Relaxed point defects in In3Ga3Au2O12Ag4 (C2/m)

Each is one defect in a periodic cell, named by the atoms that it adds and removes. Nearby atoms may have rearranged, and its site needn't be the most stable one. Unless it was free, the lattice is the bulk crystal's, which may come from another functional.

In in place of one Au atom (Ag20Au9Ga15In16O60, charge +2), loosely relaxed in r2SCAN:
120
Lattice="8.1344 7.8463 0.0007 8.1344 -7.8463 0.0007 -0.001 0 -12.5349" pbc="T T T"
In 8.14 -4.705 -12.524
In 5.437 -3.14 -12.507
In 8.127 -1.576 -12.523
In 0.013 -0.001 -12.533
In 5.429 -0.001 -12.509
In 8.126 1.572 -12.523
In 5.436 3.137 -12.507
In 8.14 4.704 -12.524
O 7.216 -6.29 -11.375
O 9.964 -4.706 -11.397
O 7.238 -3.147 -11.365
O 9.976 -1.547 -11.393
O 1.83 -0.001 -11.406
O 7.238 -0.002 -11.372
O 12.642 0.001 -11.353
O 9.977 1.545 -11.393
O 7.239 3.144 -11.365
O 9.965 4.703 -11.396
O 7.217 6.287 -11.374
O 12.644 -3.1 -11.344
O 4.501 -1.583 -11.343
O 4.5 1.579 -11.345
O 12.644 3.097 -11.344
Ag 7.235 -6.3 -9.312
Ag 9.968 -4.714 -9.31
Ag 7.231 -3.128 -9.298
Au 12.639 -3.03 -9.306
Au 4.5 -1.599 -9.296
Ag 9.944 -1.538 -9.316
Ag 1.852 0 -9.314
Ag 7.195 0 -9.299
In 12.586 0.023 -9.316
Ag 9.938 1.539 -9.317
Au 4.5 1.592 -9.297
Au 12.64 3.028 -9.305
Ag 7.228 3.129 -9.298
Ag 9.967 4.713 -9.31
Ag 7.233 6.299 -9.311
O 12.639 -3.106 -7.267
O 12.64 -0.001 -7.273
O 12.641 3.108 -7.268
O 7.227 -6.283 -7.241
O 9.957 -4.701 -7.215
O 7.237 -3.135 -7.221
O 4.504 -1.58 -7.248
O 9.968 -1.553 -7.23
O 1.822 0.001 -7.212
O 7.233 0.001 -7.216
O 4.504 1.582 -7.249
O 9.967 1.556 -7.231
O 7.236 3.138 -7.221
O 9.958 4.702 -7.214
O 7.228 6.286 -7.241
Ga 8.142 -4.699 -6.273
Ga 5.456 -3.13 -6.258
Ga 10.82 -3.136 -6.272
Ga 2.687 -1.571 -6.272
Ga 8.128 -1.564 -6.263
Ga 0.01 0.001 -6.276
Ga 5.45 0.001 -6.253
Ga 2.687 1.572 -6.272
Ga 8.128 1.566 -6.263
Ga 5.455 3.133 -6.259
Ga 10.819 3.137 -6.271
Ga 8.141 4.701 -6.272
Ga 13.597 -1.577 -6.244
Ga 10.808 0.001 -6.238
Ga 13.598 1.58 -6.24
O 9.028 -6.27 -5.337
O 6.32 -4.706 -5.345
O 3.64 -3.154 -5.305
O 9.042 -3.123 -5.336
O 6.317 -1.568 -5.331
O 11.771 -1.562 -5.306
O 3.633 0 -5.301
O 9.037 0.001 -5.328
O 14.451 0.001 -5.349
O 6.317 1.571 -5.332
O 11.772 1.564 -5.309
O 9.041 3.124 -5.335
O 3.64 3.154 -5.305
O 6.319 4.709 -5.346
O 9.029 6.271 -5.336
Ag 9.042 -6.27 -3.232
Ag 6.322 -4.687 -3.225
Au 3.64 -3.149 -3.233
Ag 9.05 -3.13 -3.228
Ag 6.3 -1.568 -3.212
Au 11.77 -1.572 -3.244
Au 3.634 0 -3.235
Ag 9.02 -0.001 -3.228
Ag 14.463 -0.001 -3.234
Ag 6.299 1.569 -3.213
Au 11.77 1.574 -3.246
Au 3.639 3.15 -3.234
Ag 9.049 3.13 -3.227
Ag 6.321 4.688 -3.225
Ag 9.044 6.268 -3.231
O 3.639 -3.149 -1.166
O 11.768 -1.575 -1.183
O 3.633 -0.001 -1.173
O 11.766 1.573 -1.185
O 3.638 3.149 -1.166
O 9.027 -6.27 -1.139
O 6.324 -4.694 -1.119
O 9.036 -3.13 -1.132
O 6.309 -1.571 -1.107
O 9.015 -0.001 -1.139
O 14.462 -0.002 -1.133
O 6.309 1.569 -1.107
O 9.036 3.128 -1.131
O 6.324 4.693 -1.119
O 9.028 6.269 -1.138
In 10.834 -0.002 -0.074
In 10.835 -3.137 -0.014
In 2.705 -1.572 -0.025
In 13.578 -1.574 -0.033
In 2.704 1.57 -0.027
In 13.578 1.571 -0.037
In 10.836 3.137 -0.015

In in place of one Au atom (Ag20Au9Ga15In16O60, charge +1, atomic moments summing to 0.9 μB), loosely relaxed in r2SCAN:
120
Lattice="8.1344 7.8463 0.0007 8.1344 -7.8463 0.0007 -0.001 0 -12.5349" pbc="T T T"
In 8.14 -4.709 -12.522
In 5.435 -3.142 -12.506
In 8.131 -1.574 -12.526
In 0.012 -0.002 -12.532
In 5.432 -0.002 -12.509
In 8.131 1.571 -12.525
In 5.434 3.139 -12.505
In 8.14 4.706 -12.523
O 7.22 -6.286 -11.386
O 9.966 -4.708 -11.397
O 7.239 -3.145 -11.369
O 12.645 -3.109 -11.357
O 9.972 -1.551 -11.41
O 1.832 -0.002 -11.405
O 7.238 -0.002 -11.375
O 12.642 -0.002 -11.447
O 9.973 1.548 -11.41
O 7.239 3.141 -11.369
O 12.645 3.106 -11.357
O 9.965 4.704 -11.397
O 7.22 6.283 -11.386
O 4.503 -1.579 -11.346
O 4.503 1.574 -11.346
Ag 7.236 -6.292 -9.31
Ag 9.973 -4.709 -9.308
Ag 7.226 -3.135 -9.299
Au 12.644 -3.054 -9.305
Au 4.503 -1.589 -9.296
Ag 9.93 -1.551 -9.318
Ag 1.848 0.001 -9.311
Ag 7.2 0 -9.299
In 12.51 0.028 -9.326
Au 4.502 1.59 -9.296
Ag 9.921 1.555 -9.317
Ag 7.224 3.136 -9.298
Au 12.645 3.058 -9.305
Ag 9.971 4.71 -9.308
Ag 7.234 6.291 -9.311
O 12.639 -3.116 -7.255
O 12.639 3.12 -7.254
O 7.233 -6.281 -7.227
O 9.959 -4.702 -7.21
O 7.235 -3.137 -7.219
O 4.506 -1.576 -7.246
O 9.96 -1.56 -7.216
O 1.828 0.001 -7.207
O 7.233 0.001 -7.214
O 12.643 0 -7.192
O 4.506 1.577 -7.245
O 9.959 1.563 -7.215
O 7.235 3.139 -7.219
O 9.959 4.705 -7.21
O 7.233 6.284 -7.228
Ga 8.14 -4.705 -6.271
Ga 5.453 -3.135 -6.261
Ga 10.82 -3.137 -6.269
Ga 2.69 -1.569 -6.269
Ga 8.132 -1.568 -6.265
Ga 0.011 0.001 -6.271
Ga 5.453 0.002 -6.255
Ga 2.691 1.572 -6.269
Ga 8.132 1.57 -6.264
Ga 5.452 3.138 -6.261
Ga 10.819 3.14 -6.267
Ga 8.139 4.708 -6.27
Ga 13.59 -1.567 -6.24
Ga 10.82 0.001 -6.235
Ga 13.591 1.569 -6.238
O 9.039 -6.271 -5.331
O 6.318 -4.709 -5.341
O 3.639 -3.142 -5.299
O 9.036 -3.133 -5.33
O 6.318 -1.57 -5.331
O 11.759 -1.581 -5.294
O 3.639 0.001 -5.297
O 9.037 0.001 -5.325
O 14.473 0.001 -5.329
O 6.318 1.572 -5.331
O 11.759 1.584 -5.294
O 3.639 3.144 -5.3
O 9.036 3.136 -5.329
O 6.317 4.712 -5.341
O 9.039 6.274 -5.33
Ag 9.055 -6.271 -3.229
Ag 6.322 -4.69 -3.227
Au 3.641 -3.139 -3.232
Ag 9.046 -3.14 -3.227
Ag 6.303 -1.571 -3.213
Au 11.76 -1.588 -3.246
Au 3.638 -0.001 -3.233
Ag 9.02 0 -3.232
Ag 14.482 -0.001 -3.235
Ag 6.303 1.571 -3.213
Au 11.76 1.588 -3.246
Au 3.64 3.14 -3.232
Ag 9.045 3.139 -3.226
Ag 6.321 4.689 -3.227
Ag 9.055 6.269 -3.229
O 3.638 -3.142 -1.167
O 11.76 -1.591 -1.2
O 3.636 -0.001 -1.172
O 14.479 -0.002 -1.152
O 11.76 1.588 -1.2
O 3.638 3.14 -1.168
O 9.036 -6.273 -1.138
O 6.326 -4.691 -1.126
O 9.033 -3.138 -1.134
O 6.309 -1.572 -1.108
O 9.01 -0.001 -1.15
O 6.309 1.569 -1.107
O 9.033 3.134 -1.134
O 6.326 4.688 -1.125
O 9.036 6.27 -1.138
In 10.835 -0.003 -0.091
In 10.837 -3.14 -0.015
In 2.707 -1.572 -0.021
In 13.577 -1.573 -0.047
In 2.707 1.569 -0.022
In 13.578 1.569 -0.049
In 10.836 3.137 -0.015
